Relaxed structures from a DFT study of SF4 adsorbed on Ru(0001), with a full layer of H in fcc hollows

They can include metastable forms and reference structures, such as a clean host or a free molecule. Learned potentials proposed many of the starting structures, and made any amorphous part.

A slab (F4H16Ru64S), relaxed in r2SCAN+rVV10 with the first 32 atoms held:
85
Lattice="10.788 0 0 -5.394 9.3427 0 0 0 28" pbc="T T F"
Ru 0 1.557 5
Ru 2.697 1.557 5
Ru 5.394 1.557 5
Ru 8.091 1.557 5
Ru -1.349 3.893 5
Ru 1.349 3.893 5
Ru 4.045 3.893 5
Ru 6.743 3.893 5
Ru -2.697 6.229 5
Ru 0 6.229 5
Ru 2.697 6.229 5
Ru 5.394 6.229 5
Ru -4.045 8.564 5
Ru -1.349 8.564 5
Ru 1.349 8.564 5
Ru 4.045 8.564 5
Ru 1.349 0.779 7.126
Ru 4.045 0.779 7.126
Ru 6.743 0.779 7.126
Ru 9.44 0.779 7.126
Ru 0 3.114 7.126
Ru 2.697 3.114 7.126
Ru 5.394 3.114 7.126
Ru 8.091 3.114 7.126
Ru -1.349 5.45 7.126
Ru 1.349 5.45 7.126
Ru 4.045 5.45 7.126
Ru 6.743 5.45 7.126
Ru -2.697 7.786 7.126
Ru 0 7.786 7.126
Ru 2.697 7.786 7.126
Ru 5.394 7.786 7.126
Ru 0.005 1.555 9.231
Ru 2.702 1.555 9.232
Ru 5.399 1.554 9.233
Ru 8.096 1.555 9.231
Ru -1.343 3.89 9.232
Ru 1.353 3.89 9.232
Ru 4.051 3.89 9.233
Ru 6.748 3.89 9.232
Ru -2.692 6.226 9.232
Ru 0.005 6.226 9.233
Ru 2.702 6.226 9.233
Ru 5.399 6.226 9.233
Ru -4.04 8.562 9.232
Ru -1.343 8.562 9.232
Ru 1.354 8.562 9.233
Ru 4.051 8.561 9.233
Ru 1.356 0.774 11.338
Ru 4.058 0.777 11.334
Ru 6.75 0.774 11.337
Ru 9.445 0.775 11.336
Ru 0.008 3.11 11.338
Ru 2.706 3.11 11.337
Ru 5.401 3.11 11.338
Ru 8.098 3.11 11.337
Ru -1.341 5.446 11.337
Ru 1.357 5.446 11.338
Ru 4.053 5.446 11.338
Ru 6.75 5.446 11.337
Ru -2.689 7.778 11.334
Ru 0.008 7.782 11.338
Ru 2.706 7.781 11.338
Ru 5.401 7.779 11.336
H 0.003 -0.001 12.361
H -1.337 2.329 12.374
H 1.359 2.332 12.372
H 4.056 2.332 12.374
H 6.753 2.331 12.373
H -2.687 4.665 12.373
H 0.009 4.664 12.374
H 2.708 4.665 12.374
H 5.405 4.666 12.373
H -4.033 6.998 12.373
H -1.338 7.001 12.374
H 1.359 7.002 12.373
H 4.054 7 12.375
H -2.686 9.339 12.354
H 0.01 9.336 12.375
H 2.71 9.338 12.374
F -2.793 8.348 14.935
S 1.63 0.231 14.988
F 5.764 8.479 15.049
F 2.98 1.206 15.075
F 1.48 0.399 16.536

A slab (F4H16Ru64S), relaxed in r2SCAN+rVV10 with the first 32 atoms held:
85
Lattice="10.788 0 0 -5.394 9.3427 0 0 0 28" pbc="T T F"
Ru 0 1.557 5
Ru 2.697 1.557 5
Ru 5.394 1.557 5
Ru 8.091 1.557 5
Ru -1.349 3.893 5
Ru 1.349 3.893 5
Ru 4.045 3.893 5
Ru 6.743 3.893 5
Ru -2.697 6.229 5
Ru 0 6.229 5
Ru 2.697 6.229 5
Ru 5.394 6.229 5
Ru -4.045 8.564 5
Ru -1.349 8.564 5
Ru 1.349 8.564 5
Ru 4.045 8.564 5
Ru 1.349 0.779 7.126
Ru 4.045 0.779 7.126
Ru 6.743 0.779 7.126
Ru 9.44 0.779 7.126
Ru 0 3.114 7.126
Ru 2.697 3.114 7.126
Ru 5.394 3.114 7.126
Ru 8.091 3.114 7.126
Ru -1.349 5.45 7.126
Ru 1.349 5.45 7.126
Ru 4.045 5.45 7.126
Ru 6.743 5.45 7.126
Ru -2.697 7.786 7.126
Ru 0 7.786 7.126
Ru 2.697 7.786 7.126
Ru 5.394 7.786 7.126
Ru 0.005 1.555 9.232
Ru 2.703 1.555 9.232
Ru 5.399 1.554 9.233
Ru 8.096 1.554 9.233
Ru -1.343 3.89 9.233
Ru 1.353 3.889 9.232
Ru 4.051 3.89 9.233
Ru 6.748 3.89 9.233
Ru -2.692 6.226 9.233
Ru 0.005 6.226 9.231
Ru 2.702 6.225 9.23
Ru 5.399 6.226 9.232
Ru -4.04 8.562 9.232
Ru -1.344 8.562 9.232
Ru 1.353 8.562 9.23
Ru 4.05 8.561 9.232
Ru 1.356 0.774 11.337
Ru 4.054 0.775 11.338
Ru 6.748 0.776 11.336
Ru 9.449 0.777 11.336
Ru 0.008 3.11 11.338
Ru 2.705 3.111 11.338
Ru 5.402 3.111 11.338
Ru 8.098 3.109 11.338
Ru -1.341 5.445 11.337
Ru 1.356 5.444 11.336
Ru 4.054 5.442 11.335
Ru 6.75 5.446 11.338
Ru -2.689 7.782 11.338
Ru 0.006 7.782 11.337
Ru 2.706 7.783 11.339
Ru 5.405 7.782 11.335
H -1.339 2.328 12.375
H 1.359 2.329 12.373
H 4.055 2.33 12.374
H 6.753 2.33 12.375
H -2.686 4.666 12.373
H 0.013 4.666 12.374
H 2.703 4.667 12.375
H 5.406 4.666 12.375
H -4.038 7.002 12.375
H -1.337 7.003 12.373
H 1.355 7.001 12.363
H 4.054 7.008 12.359
H -5.38 9.339 12.37
H -2.687 9.338 12.373
H 0.009 9.333 12.374
H 2.71 9.331 12.364
F 4.12 8.629 14.93
S 2.855 7.713 14.999
F 3.892 6.406 15.073
F 1.937 9.104 15.077
F 2.688 7.588 16.549

A slab (F4H16Ru64S), relaxed in r2SCAN+rVV10 with the first 32 atoms held:
85
Lattice="10.788 0 0 -5.394 9.3427 0 0 0 28" pbc="T T F"
Ru 0 1.557 5
Ru 2.697 1.557 5
Ru 5.394 1.557 5
Ru 8.091 1.557 5
Ru -1.349 3.893 5
Ru 1.349 3.893 5
Ru 4.045 3.893 5
Ru 6.743 3.893 5
Ru -2.697 6.229 5
Ru 0 6.229 5
Ru 2.697 6.229 5
Ru 5.394 6.229 5
Ru -4.045 8.564 5
Ru -1.349 8.564 5
Ru 1.349 8.564 5
Ru 4.045 8.564 5
Ru 1.349 0.779 7.126
Ru 4.045 0.779 7.126
Ru 6.743 0.779 7.126
Ru 9.44 0.779 7.126
Ru 0 3.114 7.126
Ru 2.697 3.114 7.126
Ru 5.394 3.114 7.126
Ru 8.091 3.114 7.126
Ru -1.349 5.45 7.126
Ru 1.349 5.45 7.126
Ru 4.045 5.45 7.126
Ru 6.743 5.45 7.126
Ru -2.697 7.786 7.126
Ru 0 7.786 7.126
Ru 2.697 7.786 7.126
Ru 5.394 7.786 7.126
Ru 0.005 1.555 9.232
Ru 2.703 1.554 9.232
Ru 5.399 1.554 9.233
Ru 8.096 1.554 9.233
Ru -1.344 3.89 9.231
Ru 1.353 3.89 9.231
Ru 4.051 3.89 9.233
Ru 6.747 3.89 9.231
Ru -2.692 6.226 9.232
Ru 0.005 6.225 9.232
Ru 2.702 6.226 9.233
Ru 5.399 6.225 9.232
Ru -4.04 8.561 9.232
Ru -1.343 8.562 9.233
Ru 1.353 8.561 9.233
Ru 4.05 8.561 9.233
Ru 1.357 0.771 11.334
Ru 4.053 0.774 11.338
Ru 6.751 0.774 11.338
Ru 9.446 0.771 11.336
Ru 0.007 3.11 11.338
Ru 2.709 3.112 11.334
Ru 5.401 3.11 11.337
Ru 8.097 3.111 11.336
Ru -1.341 5.446 11.338
Ru 1.357 5.446 11.337
Ru 4.053 5.445 11.338
Ru 6.749 5.445 11.337
Ru -2.689 7.781 11.337
Ru 0.008 7.781 11.337
Ru 2.705 7.782 11.338
Ru 5.401 7.782 11.337
H -1.345 2.334 12.361
H 1.359 2.331 12.355
H 4.056 2.329 12.375
H 6.755 2.331 12.374
H -2.685 4.665 12.374
H 0.011 4.668 12.372
H 2.707 4.668 12.374
H 5.404 4.666 12.373
H -4.036 7.001 12.373
H -1.339 6.999 12.373
H 1.359 7.001 12.373
H 4.056 7.001 12.373
H -5.383 9.334 12.372
H -2.686 9.337 12.374
H 0.01 9.337 12.373
H 2.706 9.336 12.375
F 1.155 1.28 14.93
S 0.263 2.564 14.991
F 9.727 1.55 15.067
F 1.672 3.454 15.061
F 0.14 2.745 16.54

A slab (F4H16Ru64S), relaxed in rev-vdW-DF2 with the first 32 atoms held:
85
Lattice="10.8452 0 0 -5.4226 9.3922 0 0 0 28.1484" pbc="T T F"
Ru 0 1.565 5.027
Ru 2.711 1.565 5.027
Ru 5.423 1.565 5.027
Ru 8.134 1.565 5.027
Ru -1.356 3.914 5.027
Ru 1.356 3.914 5.027
Ru 4.066 3.914 5.027
Ru 6.779 3.914 5.027
Ru -2.711 6.262 5.027
Ru 0 6.262 5.027
Ru 2.711 6.262 5.027
Ru 5.423 6.262 5.027
Ru -4.066 8.609 5.027
Ru -1.356 8.609 5.027
Ru 1.356 8.609 5.027
Ru 4.066 8.609 5.027
Ru 1.356 0.783 7.164
Ru 4.066 0.783 7.164
Ru 6.779 0.783 7.164
Ru 9.49 0.783 7.164
Ru 0 3.131 7.164
Ru 2.711 3.131 7.164
Ru 5.423 3.131 7.164
Ru 8.134 3.131 7.164
Ru -1.356 5.479 7.164
Ru 1.356 5.479 7.164
Ru 4.066 5.479 7.164
Ru 6.779 5.479 7.164
Ru -2.711 7.827 7.164
Ru 0 7.827 7.164
Ru 2.711 7.827 7.164
Ru 5.423 7.827 7.164
Ru 0.005 1.563 9.28
Ru 2.716 1.563 9.279
Ru 5.428 1.562 9.281
Ru 8.139 1.563 9.28
Ru -1.351 3.911 9.281
Ru 1.361 3.91 9.281
Ru 4.072 3.911 9.281
Ru 6.784 3.91 9.28
Ru -2.706 6.258 9.281
Ru 0.005 6.259 9.281
Ru 2.716 6.259 9.282
Ru 5.428 6.258 9.281
Ru -4.062 8.607 9.28
Ru -1.35 8.607 9.28
Ru 1.361 8.607 9.281
Ru 4.072 8.607 9.281
Ru 1.362 0.778 11.397
Ru 4.078 0.781 11.393
Ru 6.785 0.779 11.396
Ru 9.495 0.779 11.395
Ru 0.007 3.127 11.396
Ru 2.719 3.127 11.395
Ru 5.429 3.127 11.396
Ru 8.14 3.127 11.396
Ru -1.349 5.475 11.396
Ru 1.363 5.475 11.396
Ru 4.074 5.475 11.397
Ru 6.785 5.475 11.396
Ru -2.704 7.82 11.393
Ru 0.007 7.823 11.396
Ru 2.719 7.823 11.396
Ru 5.429 7.821 11.394
H 0.007 -0.001 12.431
H -1.345 2.343 12.441
H 1.364 2.341 12.438
H 4.077 2.344 12.441
H 6.787 2.343 12.441
H -2.702 4.691 12.44
H 0.009 4.689 12.441
H 2.721 4.69 12.441
H 5.432 4.691 12.441
H -4.056 7.037 12.44
H -1.347 7.04 12.442
H 1.365 7.039 12.441
H 4.076 7.039 12.442
H -2.705 9.389 12.428
H 0.009 9.387 12.442
H 2.723 9.388 12.442
S 1.638 0.378 15.149
F -2.854 8.487 15.142
F 3.038 1.321 15.212
F 5.731 8.729 15.216
F 1.484 0.593 16.712

A slab (F4H16Ru64S), relaxed in vdW-DF2 with the first 32 atoms held:
85
Lattice="11.1785 0 0 -5.5893 9.6809 0 0 0 29.0136" pbc="T T F"
Ru 0 1.613 5.181
Ru 2.795 1.613 5.181
Ru 5.589 1.613 5.181
Ru 8.384 1.613 5.181
Ru -1.398 4.034 5.181
Ru 1.398 4.034 5.181
Ru 4.191 4.034 5.181
Ru 6.987 4.034 5.181
Ru -2.795 6.455 5.181
Ru 0 6.455 5.181
Ru 2.795 6.455 5.181
Ru 5.589 6.455 5.181
Ru -4.191 8.874 5.181
Ru -1.398 8.874 5.181
Ru 1.398 8.874 5.181
Ru 4.191 8.874 5.181
Ru 1.398 0.807 7.384
Ru 4.191 0.807 7.384
Ru 6.987 0.807 7.384
Ru 9.782 0.807 7.384
Ru 0 3.227 7.384
Ru 2.795 3.227 7.384
Ru 5.589 3.227 7.384
Ru 8.384 3.227 7.384
Ru -1.398 5.647 7.384
Ru 1.398 5.647 7.384
Ru 4.191 5.647 7.384
Ru 6.987 5.647 7.384
Ru -2.795 8.068 7.384
Ru 0 8.068 7.384
Ru 2.795 8.068 7.384
Ru 5.589 8.068 7.384
Ru 0.005 1.611 9.565
Ru 2.8 1.611 9.564
Ru 5.595 1.61 9.567
Ru 8.389 1.611 9.566
Ru -1.392 4.031 9.566
Ru 1.403 4.03 9.566
Ru 4.198 4.031 9.567
Ru 6.992 4.03 9.565
Ru -2.789 6.45 9.566
Ru 0.006 6.451 9.566
Ru 2.8 6.451 9.567
Ru 5.594 6.451 9.566
Ru -4.187 8.871 9.565
Ru -1.391 8.871 9.564
Ru 1.403 8.871 9.567
Ru 4.197 8.871 9.566
Ru 1.403 0.803 11.745
Ru 4.203 0.805 11.742
Ru 6.993 0.803 11.748
Ru 9.787 0.803 11.747
Ru 0.007 3.224 11.747
Ru 2.802 3.224 11.746
Ru 5.596 3.223 11.748
Ru 8.39 3.223 11.747
Ru -1.391 5.644 11.747
Ru 1.404 5.644 11.747
Ru 4.199 5.644 11.748
Ru 6.993 5.644 11.747
Ru -2.788 8.06 11.742
Ru 0.006 8.064 11.748
Ru 2.802 8.064 11.748
Ru 5.595 8.062 11.745
H 0.008 0.002 12.763
H -1.39 2.417 12.769
H 1.403 2.412 12.77
H 4.199 2.42 12.767
H 6.993 2.417 12.769
H -2.789 4.837 12.768
H 0.006 4.835 12.769
H 2.801 4.836 12.769
H 5.596 4.838 12.769
H -4.183 7.255 12.768
H -1.391 7.258 12.77
H 1.403 7.257 12.768
H 4.198 7.257 12.77
H -2.797 9.678 12.757
H 0.007 9.676 12.77
H 2.803 9.678 12.77
F -2.632 8.627 15.523
S 2.089 0.303 15.581
F 3.572 1.189 15.614
F -4.925 9.008 15.646
F 1.987 0.489 17.178
